Relaxed surfaces of Ag2SbSe3 (Pnma)

Miller indices refer to the conventional cell with roughly a = 8.3 Å, b = 5.6 Å, c = 12.3 Å. A slab's termination, or an adsorbate's site, needn't be the most stable one. Unless it was free, the lattice is the bulk crystal's, which may come from another functional.

A (010) slab (16 Ag, 8 Sb and 24 Se atoms), relaxed in r2SCAN+rVV10 with the first 24 atoms held:
48
Lattice="8.0885 0 0 0 12.0209 0 0 0 22.7469" pbc="T T F"
Sb 5.245 0.972 9.982
Ag 1.029 1.059 9.982
Se 2.895 2.964 9.982
Se 6.94 3.046 9.982
Sb 1.201 5.039 9.982
Ag 5.074 4.952 9.982
Se 3.119 6.841 9.982
Se 7.093 7.159 9.982
Ag 1.078 8.927 9.982
Ag 5.122 9.104 9.982
Se 3.049 10.873 9.982
Se 7.164 11.19 9.982
Se 0.925 0.831 12.765
Se 5.04 1.148 12.765
Ag 2.967 2.917 12.765
Ag 7.011 3.094 12.765
Se 0.995 4.862 12.765
Se 4.969 5.18 12.765
Sb 6.888 6.982 12.765
Ag 3.015 7.069 12.765
Se 1.149 8.975 12.765
Se 5.193 9.057 12.765
Sb 2.844 11.049 12.765
Ag 7.059 10.962 12.765
Se 0.92 0.776 7.193
Se 4.964 5.234 7.193
Ag 3.002 7.075 7.218
Se 1.202 9.006 7.239
Se 5.246 9.025 7.239
Ag 7.046 10.956 7.218
Se 5.198 1.274 7.29
Ag 3.013 2.805 7.285
Ag 7.058 3.205 7.285
Se 1.154 4.737 7.29
Sb 6.854 6.981 7.274
Sb 2.81 11.05 7.274
Sb 5.279 0.971 15.473
Ag 1.042 1.065 15.529
Se 2.842 2.996 15.508
Se 6.886 3.015 15.508
Ag 5.087 4.946 15.529
Sb 1.234 5.04 15.473
Se 6.935 7.284 15.457
Ag 1.031 8.816 15.462
Ag 5.075 9.216 15.462
Se 2.891 10.747 15.457
Se 3.124 6.787 15.554
Se 7.168 11.245 15.554

A (010) slab with H added as an adsorbate (16 Ag, 1 H, 8 Sb and 24 Se atoms), relaxed in r2SCAN+rVV10 with the first 24 atoms held:
49
Lattice="8.0885 0 0 0 12.0209 0 0 0 22.7469" pbc="T T F"
Se 0.92 0.776 5.943
Se 4.964 5.234 5.943
Se 5.198 1.274 6.04
Ag 3.013 2.805 6.035
Ag 7.058 3.205 6.035
Se 1.154 4.737 6.04
Sb 6.854 6.981 6.024
Ag 3.002 7.075 5.968
Se 1.202 9.006 5.989
Se 5.246 9.025 5.989
Ag 7.046 10.956 5.968
Sb 2.81 11.05 6.024
Sb 5.245 0.972 8.732
Ag 1.029 1.059 8.732
Se 2.895 2.964 8.732
Se 6.94 3.046 8.732
Sb 1.201 5.039 8.732
Ag 5.074 4.952 8.732
Se 3.119 6.841 8.732
Se 7.093 7.159 8.732
Ag 1.078 8.927 8.732
Ag 5.122 9.104 8.732
Se 3.049 10.873 8.732
Se 7.164 11.19 8.732
Ag 2.955 2.838 11.389
Se 1.11 8.998 11.379
Se 5.155 9.063 11.389
Se 0.871 0.718 11.542
Ag 6.938 3.039 11.529
Se 4.985 5.129 11.49
Ag 3.003 7.025 11.506
Ag 7.004 10.926 11.46
Sb 6.874 6.958 11.717
Sb 2.857 10.984 11.818
Se 0.748 4.866 11.881
Se 5.242 1.056 12.099
Ag 0.32 1.821 13.844
Se 2.781 2.941 14.023
Se 3.086 6.814 14.227
Ag 0.975 8.804 14.214
Ag 5.142 9.293 14.173
Ag 5.071 4.971 14.277
Se 6.894 7.312 14.317
Se 2.881 10.595 14.379
Sb 1.252 5.035 14.457
Sb 5.074 1.124 14.723
Se 7.157 11.301 14.725
Se 6.614 3.113 15.254
H 7.237 11.184 16.195

A (010) slab with H added as an adsorbate (16 Ag, 1 H, 8 Sb and 24 Se atoms), relaxed in r2SCAN+rVV10 with the first 24 atoms held:
49
Lattice="8.0885 0 0 0 12.0209 0 0 0 22.7469" pbc="T T F"
Se 0.92 0.776 5.943
Se 4.964 5.234 5.943
Se 5.198 1.274 6.04
Ag 3.013 2.805 6.035
Ag 7.058 3.205 6.035
Se 1.154 4.737 6.04
Sb 6.854 6.981 6.024
Ag 3.002 7.075 5.968
Se 1.202 9.006 5.989
Se 5.246 9.025 5.989
Ag 7.046 10.956 5.968
Sb 2.81 11.05 6.024
Sb 5.245 0.972 8.732
Ag 1.029 1.059 8.732
Se 2.895 2.964 8.732
Se 6.94 3.046 8.732
Sb 1.201 5.039 8.732
Ag 5.074 4.952 8.732
Se 3.119 6.841 8.732
Se 7.093 7.159 8.732
Ag 1.078 8.927 8.732
Ag 5.122 9.104 8.732
Se 3.049 10.873 8.732
Se 7.164 11.19 8.732
Ag 6.994 3.194 11.412
Ag 2.97 7.062 11.437
Se 5.15 9.033 11.372
Se 0.889 0.947 11.454
Se 4.938 5.238 11.537
Se 1.043 8.946 11.496
Ag 7.037 11.032 11.475
Ag 2.912 3.039 11.574
Sb 6.927 7.075 11.705
Sb 2.782 11.16 11.73
Se 4.728 1.16 11.838
Se 1.175 4.963 12.029
Ag 2.204 8.32 13.833
Se 6.777 3.034 14.049
Ag 4.443 4.368 13.98
Ag 4.903 9.269 14.203
Se 7.025 11.218 14.171
Ag 0.823 1.05 14.323
Se 2.793 10.898 14.33
Sb 5.19 0.982 14.43
Se 6.886 7.507 14.387
H 6.108 6.26 14.594
Sb 1.183 4.939 14.726
Se 2.536 2.797 15.134
Se 3.221 6.449 15.202

A (010) slab (16 Ag, 8 Sb and 24 Se atoms), relaxed in r2SCAN+rVV10 with the first 24 atoms held:
48
Lattice="8.0885 0 0 0 12.0209 0 0 0 22.7469" pbc="T T F"
Se 0.92 0.776 5.943
Se 4.964 5.234 5.943
Se 5.198 1.274 6.04
Ag 3.013 2.805 6.035
Ag 7.058 3.205 6.035
Se 1.154 4.737 6.04
Sb 6.854 6.981 6.024
Ag 3.002 7.075 5.968
Se 1.202 9.006 5.989
Se 5.246 9.025 5.989
Ag 7.046 10.956 5.968
Sb 2.81 11.05 6.024
Sb 5.245 0.972 8.732
Ag 1.029 1.059 8.732
Se 2.895 2.964 8.732
Se 6.94 3.046 8.732
Sb 1.201 5.039 8.732
Ag 5.074 4.952 8.732
Se 3.119 6.841 8.732
Se 7.093 7.159 8.732
Ag 1.078 8.927 8.732
Ag 5.122 9.104 8.732
Se 3.049 10.873 8.732
Se 7.164 11.19 8.732
Se 0.936 0.851 11.435
Se 4.979 5.16 11.435
Se 1.105 8.932 11.367
Se 5.154 9.102 11.369
Ag 2.932 2.947 11.48
Ag 6.979 3.064 11.478
Ag 3.048 7.069 11.533
Ag 7.092 10.969 11.533
Sb 6.9 7.001 11.699
Sb 2.858 11.026 11.697
Se 4.926 1.033 11.806
Se 0.888 4.978 11.808
Ag 1.033 1.08 14.234
Se 2.829 3.012 14.21
Se 6.876 3.001 14.203
Ag 5.068 4.919 14.231
Ag 1.003 8.768 14.173
Ag 5.054 9.263 14.176
Se 3.16 6.809 14.314
Se 6.865 7.323 14.303
Se 2.821 10.702 14.301
Se 7.202 11.221 14.309
Sb 5.305 0.951 14.431
Sb 1.259 5.063 14.432

A (010) slab (16 Ag, 8 Sb and 24 Se atoms), relaxed in HSE06+D4 with the first 24 atoms held:
48
Lattice="8.0885 0 0 0 12.0209 0 0 0 22.7469" pbc="T T F"
Se 0.92 0.776 5.943
Se 4.964 5.234 5.943
Se 5.198 1.274 6.04
Ag 3.013 2.805 6.035
Ag 7.058 3.205 6.035
Se 1.154 4.737 6.04
Sb 6.854 6.981 6.024
Ag 3.002 7.075 5.968
Se 1.202 9.006 5.989
Se 5.246 9.025 5.989
Ag 7.046 10.956 5.968
Sb 2.81 11.05 6.024
Sb 5.245 0.972 8.732
Ag 1.029 1.059 8.732
Se 2.895 2.964 8.732
Se 6.94 3.046 8.732
Sb 1.201 5.039 8.732
Ag 5.074 4.952 8.732
Se 3.119 6.841 8.732
Se 7.093 7.159 8.732
Ag 1.078 8.927 8.732
Ag 5.122 9.104 8.732
Se 3.049 10.873 8.732
Se 7.164 11.19 8.732
Se 1.115 8.913 11.341
Se 5.159 9.118 11.341
Se 0.939 0.76 11.411
Ag 2.879 2.932 11.401
Ag 6.923 3.078 11.401
Se 4.984 5.25 11.411
Ag 3.041 7.085 11.517
Ag 7.085 10.947 11.517
Sb 6.902 7.025 11.664
Sb 2.858 11.006 11.664
Se 4.84 0.964 11.757
Se 0.796 5.046 11.757
Se 2.79 3.034 14.07
Se 6.834 2.977 14.07
Ag 1.044 8.737 14.134
Ag 5.089 9.294 14.134
Ag 1.015 1.097 14.193
Ag 5.06 4.914 14.193
Se 6.877 7.326 14.231
Se 2.832 10.705 14.231
Sb 5.273 0.951 14.347
Sb 1.229 5.059 14.347
Se 3.125 6.777 14.274
Se 7.17 11.254 14.274

A (010) slab with H added as an adsorbate (16 Ag, 1 H, 8 Sb and 24 Se atoms), relaxed in HSE06+D4 with the first 24 atoms held:
49
Lattice="8.0885 0 0 0 12.0209 0 0 0 22.7469" pbc="T T F"
Se 0.92 0.776 5.943
Se 4.964 5.234 5.943
Se 5.198 1.274 6.04
Ag 3.013 2.805 6.035
Ag 7.058 3.205 6.035
Se 1.154 4.737 6.04
Sb 6.854 6.981 6.024
Ag 3.002 7.075 5.968
Se 1.202 9.006 5.989
Se 5.246 9.025 5.989
Ag 7.046 10.956 5.968
Sb 2.81 11.05 6.024
Sb 5.245 0.972 8.732
Ag 1.029 1.059 8.732
Se 2.895 2.964 8.732
Se 6.94 3.046 8.732
Sb 1.201 5.039 8.732
Ag 5.074 4.952 8.732
Se 3.119 6.841 8.732
Se 7.093 7.159 8.732
Ag 1.078 8.927 8.732
Ag 5.122 9.104 8.732
Se 3.049 10.873 8.732
Se 7.164 11.19 8.732
Ag 2.898 2.797 11.334
Se 1.115 8.969 11.351
Se 5.168 9.035 11.358
Ag 7.004 10.876 11.438
Se 0.886 0.6 11.536
Ag 6.872 3.026 11.514
Se 4.97 5.176 11.455
Ag 2.985 7.018 11.473
Sb 6.853 6.942 11.673
Se 0.677 4.875 11.82
Sb 2.86 10.922 11.782
Se 5.237 0.989 12.041
Ag 0.445 1.693 13.88
Se 2.782 2.95 13.925
Ag 5.177 9.293 14.135
Ag 5.101 4.952 14.22
Se 3.076 6.761 14.162
Se 6.909 7.283 14.237
Ag 1.014 8.747 14.179
Se 2.898 10.573 14.324
Sb 1.245 5 14.361
Sb 5.086 1.111 14.635
Se 7.128 11.318 14.714
Se 6.649 3.072 15.119
H 7.165 11.218 16.183
